Relaxed structures from a DFT study of gaseous Al(AsH3); name: (arsine)aluminium

They can include metastable forms and fragments. An ion may have rearranged or come apart. Learned potentials proposed many of the starting structures.

The neutral form of Al(AsH3) (1 Al, 1 As and 3 H atoms, doublet), relaxed in ωB97X-D3(BJ):
5
pbc="F F F"
Al -0.588 -0.733 -2.419
As 0.139 -0.116 0.103
H 1.416 0.513 0.624
H -0.239 -0.77 1.418
H -0.729 1.107 0.273

The cation of Al(AsH3) (1 Al, 1 As and 3 H atoms, charge +1, singlet), relaxed in ωB97X-D3(BJ):
5
pbc="F F F"
Al -0.504 -0.858 -2.49
As 0.028 0.048 0.137
H 1.438 0.434 0.47
H -0.262 -0.891 1.269
H -0.7 1.268 0.614

The anion of Al(AsH3) (1 Al, 1 As and 3 H atoms, charge -1, triplet), relaxed in ωB97X-D3(BJ):
5
pbc="F F F"
Al -0.439 -0.912 -2.371
As 0 0.002 0.001
H 1.382 0.457 0.502
H -0.259 -0.8 1.289
H -0.684 1.253 0.579
